Relaxed structures from a DFT study of Pt on Cu's site at the top of the slip by 1/6[11-2] on (111) in Cu (Fm-3m)

They can include metastable forms and reference structures, such as a clean host or a free molecule. Learned potentials proposed many of the starting structures, and made any amorphous part.

A guest at one site (Cu131Pt), relaxed in r2SCAN with the slip held:
132
Lattice="7.5852 -4.3793 0 0 8.7586 0 -0.5942 -0.343 22.775" pbc="T T T"
Cu 6.32 -3.649 0.993
Cu 2.528 -1.459 0.992
Cu 5.058 -1.46 0.993
Cu 1.264 0.73 0.991
Cu 3.793 0.729 0.99
Cu 6.322 0.73 0.993
Cu 0.001 2.919 0.992
Cu 2.528 2.92 0.99
Cu 5.056 2.919 0.991
Cu 1.264 5.11 0.993
Cu 3.793 5.11 0.993
Cu 0 7.298 0.993
Cu 2.528 1.459 3.05
Cu 5.057 -2.918 3.058
Cu 1.263 -0.73 3.053
Cu 3.793 -0.73 3.052
Cu 6.323 -0.731 3.056
Cu 0 1.459 3.053
Cu 5.057 1.459 3.051
Cu 1.265 3.65 3.052
Cu 3.792 3.65 3.051
Cu 6.319 3.649 3.054
Cu 0.001 5.839 3.058
Cu 2.529 5.841 3.056
Cu 3.794 -2.185 5.12
Cu 6.323 -2.191 5.121
Cu -0.004 -0.002 5.115
Cu 2.528 -0.001 5.111
Cu 5.06 -0.002 5.114
Cu 1.263 2.19 5.111
Cu 3.793 2.19 5.108
Cu 6.318 2.186 5.114
Cu 0.005 4.378 5.12
Cu 2.528 4.383 5.114
Cu 5.052 4.379 5.114
Cu 1.264 6.572 5.121
Cu 6.311 -3.653 7.177
Cu 2.529 -1.459 7.187
Cu 5.061 -1.46 7.186
Cu 1.246 0.72 7.157
Cu 3.81 0.721 7.157
Cu 6.329 0.725 7.178
Cu 0.001 2.919 7.187
Cu 2.529 2.939 7.157
Cu 5.058 2.92 7.172
Cu 1.267 5.113 7.186
Cu 3.792 5.119 7.178
Cu -0.008 7.292 7.177
Cu 5.106 1.464 9.246
Cu 6.316 3.646 9.248
Cu 3.821 3.69 9.246
Cu 5.053 -2.913 9.255
Cu 1.23 -0.77 9.251
Cu 3.812 -0.756 9.273
Cu 6.326 -0.73 9.258
Cu -0.052 1.451 9.251
Pt 2.527 1.459 9.287
Cu 1.252 3.679 9.273
Cu 0.004 5.833 9.255
Cu 2.531 5.843 9.258
Cu 4.47 -1.815 11.397
Cu 6.99 -1.797 11.388
Cu 0.678 0.392 11.376
Cu 5.727 0.386 11.388
Cu 4.455 2.572 11.372
Cu 6.991 2.58 11.375
Cu 0.663 4.779 11.397
Cu 3.198 4.767 11.388
Cu 5.73 4.765 11.375
Cu 1.938 6.952 11.388
Cu 3.211 0.357 11.456
Cu 1.915 2.602 11.456
Cu 6.992 -3.261 13.445
Cu 5.726 3.306 13.441
Cu 0.672 7.686 13.445
Cu 3.202 -1.084 13.472
Cu 5.725 -1.071 13.456
Cu 1.929 1.114 13.473
Cu 4.467 1.12 13.467
Cu 6.987 1.123 13.454
Cu 0.662 3.315 13.472
Cu 3.204 3.308 13.467
Cu 1.935 5.493 13.456
Cu 4.466 5.49 13.454
Cu 5.727 -2.532 15.514
Cu 1.933 -0.346 15.522
Cu 4.462 -0.342 15.525
Cu 6.987 -0.339 15.521
Cu 0.667 1.847 15.522
Cu 3.198 1.846 15.525
Cu 5.728 1.851 15.519
Cu 1.935 4.036 15.525
Cu 4.467 4.035 15.519
Cu 6.992 4.037 15.51
Cu 0.671 6.226 15.514
Cu 3.2 6.221 15.521
Cu 4.463 -1.804 17.581
Cu 6.99 -1.802 17.58
Cu 0.669 0.386 17.58
Cu 3.198 0.386 17.584
Cu 5.726 0.389 17.583
Cu 1.933 2.576 17.584
Cu 4.463 2.577 17.582
Cu 6.992 2.577 17.578
Cu 0.67 4.767 17.581
Cu 3.2 4.764 17.583
Cu 5.728 4.767 17.578
Cu 1.934 6.954 17.58
Cu 6.991 -3.262 19.643
Cu 3.198 -1.073 19.644
Cu 5.727 -1.072 19.642
Cu 1.933 1.116 19.644
Cu 4.462 1.117 19.644
Cu 6.991 1.117 19.644
Cu 0.67 3.306 19.644
Cu 3.198 3.306 19.644
Cu 5.728 3.307 19.641
Cu 1.935 5.496 19.642
Cu 4.463 5.496 19.644
Cu 0.67 7.686 19.643
Cu 5.727 -2.532 21.705
Cu 1.934 -0.343 21.704
Cu 4.463 -0.343 21.705
Cu 6.991 -0.343 21.705
Cu 0.67 1.847 21.704
Cu 3.199 1.847 21.705
Cu 5.727 1.847 21.705
Cu 1.934 4.037 21.705
Cu 4.463 4.036 21.705
Cu 6.99 4.036 21.705
Cu 0.67 6.226 21.705
Cu 3.198 6.226 21.705

A guest at one site (Cu131Pt), relaxed in r2SCAN with the slip held:
132
Lattice="7.5852 -4.3793 0 0 8.7586 0 -0.5942 -0.343 22.775" pbc="T T T"
Cu 6.321 -3.651 0.986
Cu 2.529 -1.459 0.986
Cu 5.059 -1.461 0.989
Cu 1.264 0.73 0.984
Cu 3.793 0.729 0.986
Cu 6.321 0.73 0.992
Cu 0.001 2.92 0.986
Cu 2.528 2.92 0.986
Cu 5.054 2.918 0.989
Cu 1.264 5.112 0.989
Cu 3.793 5.109 0.992
Cu -0.001 7.299 0.986
Cu 1.264 -0.732 3.042
Cu 3.798 -0.733 3.047
Cu -0.002 1.461 3.042
Cu 2.53 1.461 3.042
Cu 6.316 3.646 3.048
Cu 1.264 3.656 3.047
Cu 5.06 -2.923 3.053
Cu 6.325 -0.731 3.054
Cu 5.054 1.457 3.053
Cu 3.788 3.648 3.053
Cu -0.001 5.843 3.053
Cu 2.53 5.843 3.054
Cu 3.799 -2.194 5.117
Cu 6.319 -2.189 5.118
Cu -0.021 -0.012 5.084
Cu 2.55 -0.013 5.084
Cu 5.064 -0.003 5.117
Cu 1.264 2.215 5.084
Cu 3.794 2.19 5.117
Cu 6.315 2.185 5.117
Cu 0 4.387 5.117
Cu 2.529 4.387 5.117
Cu 5.049 4.376 5.117
Cu 1.264 6.567 5.118
Cu 6.281 -3.649 7.192
Cu 2.549 -1.494 7.194
Cu 5.057 -1.46 7.192
Pt 1.264 0.73 7.192
Cu 3.833 0.73 7.192
Cu 6.321 0.729 7.191
Cu 5.056 2.919 7.19
Cu -0.02 2.955 7.194
Cu 2.548 2.954 7.192
Cu 1.265 5.11 7.192
Cu 3.792 5.11 7.191
Cu -0.02 7.264 7.192
Cu 5.048 -2.917 9.267
Cu 1.263 -0.752 9.304
Cu 3.795 -0.73 9.27
Cu 6.316 -0.728 9.271
Cu -0.02 1.469 9.304
Cu 2.553 1.474 9.302
Cu 5.066 1.462 9.266
Cu 6.316 3.647 9.263
Cu 1.266 3.652 9.27
Cu 3.799 3.656 9.266
Cu -0.002 5.83 9.267
Cu 2.527 5.834 9.271
Cu 4.461 -1.804 11.39
Cu 6.987 -1.796 11.401
Cu 0.672 0.388 11.403
Cu 3.2 0.382 11.4
Cu 5.725 0.389 11.39
Cu 1.931 2.58 11.4
Cu 4.46 2.575 11.383
Cu 6.995 2.578 11.384
Cu 0.669 4.765 11.39
Cu 3.199 4.763 11.39
Cu 5.73 4.769 11.384
Cu 1.938 6.949 11.401
Cu 5.727 3.306 13.448
Cu 6.99 -3.262 13.457
Cu 3.199 -1.074 13.459
Cu 5.724 -1.071 13.456
Cu 1.935 1.117 13.46
Cu 4.464 1.119 13.456
Cu 6.991 1.117 13.451
Cu 0.67 3.307 13.459
Cu 3.201 3.306 13.456
Cu 1.934 5.492 13.456
Cu 4.463 5.496 13.451
Cu 0.67 7.684 13.457
Cu 5.726 -2.533 15.515
Cu 1.934 -0.344 15.518
Cu 4.462 -0.342 15.518
Cu 6.99 -0.342 15.516
Cu 0.67 1.847 15.518
Cu 3.199 1.847 15.517
Cu 5.728 1.847 15.515
Cu 1.935 4.035 15.518
Cu 4.463 4.037 15.515
Cu 6.99 4.036 15.515
Cu 0.67 6.225 15.515
Cu 3.199 6.225 15.516
Cu 4.463 -1.803 17.577
Cu 6.991 -1.803 17.578
Cu 0.669 0.386 17.578
Cu 3.198 0.387 17.579
Cu 5.727 0.387 17.579
Cu 1.934 2.576 17.579
Cu 4.463 2.577 17.576
Cu 6.991 2.577 17.578
Cu 0.67 4.766 17.577
Cu 3.199 4.766 17.579
Cu 5.727 4.766 17.578
Cu 1.934 6.955 17.578
Cu 6.991 -3.262 19.639
Cu 3.199 -1.073 19.64
Cu 5.726 -1.073 19.64
Cu 1.934 1.117 19.639
Cu 4.463 1.117 19.639
Cu 6.991 1.117 19.639
Cu 0.67 3.307 19.64
Cu 3.199 3.306 19.639
Cu 5.726 3.306 19.64
Cu 1.934 5.496 19.64
Cu 4.463 5.496 19.639
Cu 0.67 7.686 19.639
Cu 5.727 -2.533 21.701
Cu 1.935 -0.343 21.699
Cu 4.464 -0.343 21.702
Cu 6.991 -0.342 21.702
Cu 0.67 1.847 21.699
Cu 3.198 1.846 21.7
Cu 5.726 1.846 21.702
Cu 1.934 4.037 21.702
Cu 4.462 4.036 21.702
Cu 6.991 4.036 21.699
Cu 0.67 6.226 21.701
Cu 3.199 6.225 21.702

A guest at one site (Cu131Pt), relaxed in r2SCAN with the slip held:
132
Lattice="7.5852 -4.3793 0 0 8.7586 0 -0.5942 -0.343 22.775" pbc="T T T"
Cu 6.319 -3.648 0.978
Cu 2.533 -1.462 0.982
Cu 5.06 -1.46 0.987
Cu 1.266 0.731 0.978
Cu 3.79 0.727 0.987
Cu 6.32 0.733 0.987
Cu 0 2.925 0.982
Cu 2.525 2.919 0.987
Cu 5.052 2.917 0.982
Cu 1.265 5.112 0.987
Cu 3.795 5.107 0.987
Cu 0 7.297 0.978
Cu 1.286 -0.742 3.019
Cu 0 1.485 3.019
Cu 6.299 3.637 3.019
Cu 5.054 -2.918 3.052
Cu 3.8 -0.733 3.052
Cu 6.32 -0.723 3.052
Cu 2.531 1.461 3.052
Cu 5.051 1.455 3.052
Cu 3.785 3.647 3.052
Cu 1.265 3.657 3.052
Cu 0 5.836 3.052
Cu 2.534 5.835 3.052
Cu 3.793 -2.19 5.127
Cu 6.3 -2.154 5.127
Pt 0 0 5.127
Cu 2.57 0 5.127
Cu 5.057 0 5.127
Cu 1.285 2.225 5.127
Cu 3.793 2.19 5.127
Cu 6.3 2.154 5.127
Cu 0 4.379 5.127
Cu 2.528 4.38 5.127
Cu 5.016 4.379 5.127
Cu 1.285 6.533 5.127
Cu 6.3 -3.637 7.235
Cu 2.531 -1.461 7.203
Cu 5.051 -1.455 7.203
Cu 1.286 0.743 7.235
Cu 3.799 0.732 7.202
Cu 6.32 0.722 7.202
Cu 0 2.922 7.203
Cu 2.534 2.924 7.202
Cu 5.054 2.918 7.202
Cu 1.265 5.102 7.203
Cu 3.786 5.112 7.202
Cu 0 7.274 7.235
Cu 5.052 -2.917 9.273
Cu 1.266 -0.731 9.278
Cu 3.791 -0.728 9.269
Cu 6.32 -0.733 9.269
Cu 0 1.462 9.278
Cu 2.534 1.463 9.273
Cu 5.06 1.46 9.267
Cu 1.265 3.647 9.269
Cu 6.318 3.648 9.277
Cu 3.795 3.652 9.267
Cu 0 5.834 9.273
Cu 2.525 5.84 9.269
Cu 4.461 -1.802 11.389
Cu 6.991 -1.802 11.392
Cu 0.67 0.387 11.392
Cu 3.199 0.387 11.39
Cu 5.727 0.386 11.386
Cu 1.935 2.577 11.39
Cu 4.463 2.576 11.387
Cu 6.992 2.576 11.391
Cu 0.67 4.764 11.389
Cu 3.198 4.767 11.386
Cu 5.727 4.767 11.391
Cu 1.935 6.955 11.392
Cu 6.991 -3.262 13.453
Cu 3.198 -1.072 13.452
Cu 5.726 -1.073 13.452
Cu 1.934 1.117 13.452
Cu 4.464 1.116 13.452
Cu 6.991 1.116 13.451
Cu 0.671 3.306 13.452
Cu 3.199 3.307 13.452
Cu 5.726 3.306 13.451
Cu 1.934 5.495 13.452
Cu 4.462 5.496 13.451
Cu 0.67 7.685 13.453
Cu 5.727 -2.533 15.513
Cu 1.934 -0.343 15.513
Cu 4.463 -0.343 15.514
Cu 6.991 -0.343 15.512
Cu 0.67 1.846 15.513
Cu 3.199 1.847 15.511
Cu 5.727 1.847 15.513
Cu 1.934 4.036 15.514
Cu 4.463 4.036 15.513
Cu 6.991 4.036 15.513
Cu 0.67 6.226 15.513
Cu 3.199 6.226 15.512
Cu 4.462 -1.803 17.574
Cu 6.991 -1.802 17.574
Cu 0.67 0.387 17.574
Cu 3.198 0.387 17.574
Cu 5.727 0.387 17.574
Cu 1.935 2.576 17.574
Cu 4.462 2.576 17.575
Cu 6.991 2.576 17.574
Cu 0.67 4.766 17.574
Cu 3.198 4.767 17.574
Cu 5.727 4.766 17.574
Cu 1.935 6.956 17.574
Cu 6.991 -3.262 19.634
Cu 3.199 -1.073 19.636
Cu 5.726 -1.072 19.636
Cu 1.934 1.117 19.635
Cu 4.462 1.116 19.636
Cu 6.991 1.117 19.636
Cu 0.67 3.307 19.636
Cu 3.198 3.307 19.636
Cu 5.727 3.306 19.634
Cu 1.935 5.495 19.636
Cu 4.463 5.496 19.636
Cu 0.67 7.685 19.634
Cu 5.727 -2.532 21.695
Cu 1.935 -0.344 21.696
Cu 4.463 -0.343 21.701
Cu 6.991 -0.341 21.698
Cu 0.67 1.847 21.696
Cu 3.197 1.846 21.698
Cu 5.726 1.847 21.696
Cu 1.934 4.036 21.701
Cu 4.462 4.035 21.696
Cu 6.991 4.036 21.694
Cu 0.671 6.226 21.695
Cu 3.2 6.225 21.698

A guest at one site (Cu131Pt), relaxed in r2SCAN with the slip held:
132
Lattice="7.5852 -4.3793 0 0 8.7586 0 -0.5942 -0.343 22.775" pbc="T T T"
Cu 6.28 -3.649 0.997
Cu 2.549 -1.496 0.997
Cu 5.057 -1.46 0.997
Pt 1.264 0.73 0.997
Cu 3.834 0.73 0.997
Cu 6.321 0.73 0.997
Cu 5.057 2.92 0.997
Cu -0.021 2.955 0.997
Cu 2.549 2.955 0.997
Cu 1.264 5.109 0.997
Cu 3.792 5.109 0.997
Cu -0.021 7.263 0.997
Cu 5.05 -2.917 3.073
Cu 1.264 -0.755 3.105
Cu 3.795 -0.731 3.073
Cu 6.315 -0.725 3.073
Cu -0.022 1.472 3.105
Cu 2.55 1.472 3.105
Cu 5.064 1.462 3.073
Cu 6.319 3.648 3.072
Cu 1.264 3.652 3.073
Cu 3.798 3.654 3.073
Cu -0.001 5.832 3.073
Cu 2.529 5.832 3.073
Cu 3.789 -2.189 5.137
Cu 6.316 -2.187 5.142
Cu -0.002 -0.001 5.146
Cu 2.53 -0.001 5.146
Cu 5.055 0.003 5.137
Cu 1.264 2.192 5.146
Cu 3.797 2.192 5.142
Cu 6.324 2.19 5.137
Cu -0.001 4.376 5.137
Cu 2.53 4.376 5.137
Cu 5.059 4.382 5.137
Cu 1.264 6.564 5.142
Cu 6.32 -3.649 7.203
Cu 2.528 -1.46 7.203
Cu 5.055 -1.459 7.2
Cu 1.264 0.73 7.205
Cu 3.793 0.731 7.203
Cu 6.321 0.73 7.198
Cu -0.001 2.919 7.203
Cu 2.529 2.919 7.203
Cu 5.058 2.921 7.2
Cu 1.264 5.107 7.2
Cu 3.792 5.109 7.198
Cu 0 7.298 7.203
Cu 5.056 -2.919 9.263
Cu 1.264 -0.73 9.265
Cu 3.792 -0.73 9.264
Cu 6.32 -0.729 9.264
Cu 0 1.46 9.265
Cu 2.529 1.46 9.265
Cu 5.058 1.46 9.263
Cu 1.264 3.649 9.264
Cu 6.321 3.65 9.264
Cu 3.793 3.65 9.263
Cu 0 5.838 9.263
Cu 2.529 5.838 9.264
Cu 4.463 -1.803 11.381
Cu 6.991 -1.803 11.382
Cu 0.67 0.387 11.382
Cu 3.198 0.387 11.382
Cu 5.727 0.387 11.382
Cu 1.934 2.576 11.382
Cu 4.463 2.576 11.38
Cu 6.991 2.577 11.382
Cu 0.67 4.766 11.381
Cu 3.198 4.766 11.382
Cu 5.727 4.766 11.382
Cu 1.934 6.956 11.382
Cu 6.991 -3.262 13.444
Cu 3.199 -1.073 13.444
Cu 5.726 -1.073 13.444
Cu 1.934 1.117 13.444
Cu 4.463 1.117 13.444
Cu 6.991 1.116 13.444
Cu 0.67 3.307 13.444
Cu 3.199 3.306 13.444
Cu 5.726 3.306 13.445
Cu 1.934 5.496 13.444
Cu 4.463 5.496 13.444
Cu 0.67 7.686 13.444
Cu 5.727 -2.533 15.505
Cu 1.935 -0.343 15.504
Cu 4.463 -0.343 15.506
Cu 6.991 -0.342 15.506
Cu 0.67 1.847 15.504
Cu 3.198 1.846 15.505
Cu 5.727 1.846 15.506
Cu 1.934 4.037 15.506
Cu 4.462 4.036 15.506
Cu 6.991 4.036 15.504
Cu 0.67 6.226 15.505
Cu 3.199 6.225 15.506
Cu 4.464 -1.804 17.567
Cu 6.991 -1.802 17.565
Cu 0.67 0.387 17.563
Cu 3.199 0.386 17.565
Cu 5.727 0.387 17.57
Cu 1.934 2.577 17.565
Cu 4.461 2.576 17.567
Cu 6.99 2.577 17.565
Cu 0.67 4.768 17.567
Cu 3.198 4.766 17.57
Cu 5.726 4.765 17.565
Cu 1.935 6.956 17.565
Cu 6.989 -3.261 19.622
Cu 3.203 -1.076 19.626
Cu 5.73 -1.074 19.631
Cu 1.936 1.118 19.622
Cu 4.46 1.114 19.631
Cu 6.99 1.12 19.631
Cu 0.67 3.312 19.626
Cu 3.195 3.306 19.631
Cu 5.722 3.304 19.627
Cu 1.935 5.499 19.631
Cu 4.465 5.493 19.631
Cu 0.67 7.684 19.622
Cu 5.725 -2.531 21.696
Cu 1.956 -0.356 21.664
Cu 4.47 -0.346 21.696
Cu 6.99 -0.336 21.696
Cu 3.201 1.848 21.696
Cu 5.721 1.842 21.696
Cu 0.67 1.872 21.664
Cu 1.935 4.044 21.696
Cu 4.456 4.034 21.696
Cu 6.969 4.024 21.664
Cu 0.67 6.223 21.696
Cu 3.204 6.221 21.696

A guest at one site (Cu131Pt), relaxed in r2SCAN with the slip held:
132
Lattice="7.5852 -4.3793 0 0 8.7586 0 -0.5942 -0.343 22.775" pbc="T T T"
Cu 6.327 -3.645 1.007
Cu 2.527 -1.467 1.007
Cu 5.058 -1.467 1.007
Cu 1.262 0.729 1.007
Cu 3.793 0.705 1.04
Cu 6.323 0.729 1.007
Cu -0.007 2.922 1.007
Cu 2.507 2.932 1.04
Cu 5.078 2.932 1.04
Cu 1.258 5.114 1.007
Cu 3.793 5.112 1.007
Cu 0.007 7.302 1.007
Cu 5.058 -2.923 3.072
Cu 1.268 -0.729 3.072
Cu 3.793 -0.735 3.077
Cu 6.318 -0.729 3.072
Cu 0.002 1.462 3.072
Cu 2.526 1.459 3.081
Cu 5.059 1.459 3.081
Cu 1.26 3.652 3.077
Cu 3.792 3.651 3.081
Cu 6.326 3.652 3.077
Cu -0.002 5.842 3.072
Cu 2.527 5.836 3.072
Cu 3.793 -2.191 5.136
Cu 6.321 -2.19 5.133
Cu 0.002 0.001 5.136
Cu 2.529 -0.001 5.138
Cu 5.056 -0.001 5.138
Cu 1.264 2.19 5.138
Cu 3.793 2.19 5.14
Cu 6.321 2.191 5.138
Cu -0.002 4.38 5.136
Cu 2.528 4.379 5.138
Cu 5.058 4.379 5.138
Cu 1.264 6.569 5.133
Cu 6.321 -3.649 7.197
Cu 2.528 -1.46 7.197
Cu 5.057 -1.46 7.197
Cu 1.265 0.73 7.198
Cu 3.792 0.729 7.199
Cu 6.321 0.73 7.198
Cu -0.001 2.92 7.197
Cu 2.528 2.92 7.199
Cu 5.057 2.92 7.199
Cu 1.264 5.11 7.197
Cu 3.793 5.109 7.198
Cu 0.001 7.299 7.197
Cu 5.057 -2.919 9.261
Cu 1.264 -0.73 9.261
Cu 3.792 -0.73 9.26
Cu 6.321 -0.729 9.26
Cu 0 1.459 9.261
Cu 2.528 1.46 9.261
Cu 5.057 1.46 9.26
Cu 1.264 3.649 9.26
Cu 3.793 3.65 9.26
Cu 6.321 3.65 9.259
Cu 0 5.839 9.261
Cu 2.529 5.839 9.26
Cu 4.462 -1.803 11.378
Cu 6.991 -1.802 11.378
Cu 0.67 0.387 11.379
Cu 3.198 0.387 11.378
Cu 5.727 0.387 11.378
Cu 1.934 2.577 11.378
Cu 4.463 2.577 11.377
Cu 6.991 2.577 11.378
Cu 0.67 4.766 11.378
Cu 3.199 4.767 11.378
Cu 5.727 4.766 11.378
Cu 1.934 6.956 11.378
Cu 6.99 -3.262 13.441
Cu 3.198 -1.073 13.441
Cu 5.727 -1.073 13.441
Cu 1.934 1.117 13.439
Cu 4.463 1.117 13.439
Cu 6.992 1.117 13.441
Cu 0.67 3.306 13.441
Cu 3.199 3.307 13.439
Cu 5.726 3.306 13.44
Cu 1.934 5.497 13.441
Cu 4.463 5.497 13.441
Cu 0.67 7.685 13.441
Cu 5.727 -2.533 15.505
Cu 1.933 -0.343 15.5
Cu 4.463 -0.343 15.5
Cu 6.993 -0.344 15.502
Cu 0.67 1.846 15.5
Cu 3.198 1.847 15.498
Cu 5.727 1.846 15.5
Cu 1.935 4.037 15.5
Cu 4.462 4.037 15.5
Cu 6.989 4.035 15.502
Cu 0.67 6.226 15.505
Cu 3.198 6.228 15.502
Cu 4.464 -1.8 17.566
Cu 6.993 -1.805 17.566
Cu 0.665 0.384 17.561
Cu 3.199 0.385 17.557
Cu 5.731 0.384 17.561
Cu 1.932 2.578 17.557
Cu 4.465 2.578 17.557
Cu 6.989 2.574 17.566
Cu 0.673 4.766 17.566
Cu 3.198 4.772 17.561
Cu 5.723 4.766 17.566
Cu 1.933 6.959 17.566
Cu 6.984 -3.265 19.631
Cu 3.198 -1.076 19.631
Cu 5.733 -1.077 19.631
Cu 1.913 1.104 19.598
Cu 4.484 1.104 19.598
Cu 6.998 1.114 19.631
Cu 0.668 3.308 19.631
Cu 3.198 3.331 19.598
Cu 5.729 3.308 19.631
Cu 1.933 5.503 19.631
Cu 4.464 5.503 19.631
Cu 0.664 7.681 19.631
Cu 5.727 -2.532 21.707
Cu 1.914 -0.379 21.706
Cu 4.483 -0.379 21.707
Cu 6.991 -0.343 21.707
Cu 0.629 1.847 21.706
Pt 3.198 1.847 21.707
Cu 5.768 1.847 21.707
Cu 6.991 4.036 21.707
Cu 1.914 4.072 21.707
Cu 4.483 4.072 21.707
Cu 0.67 6.226 21.707
Cu 3.198 6.226 21.707
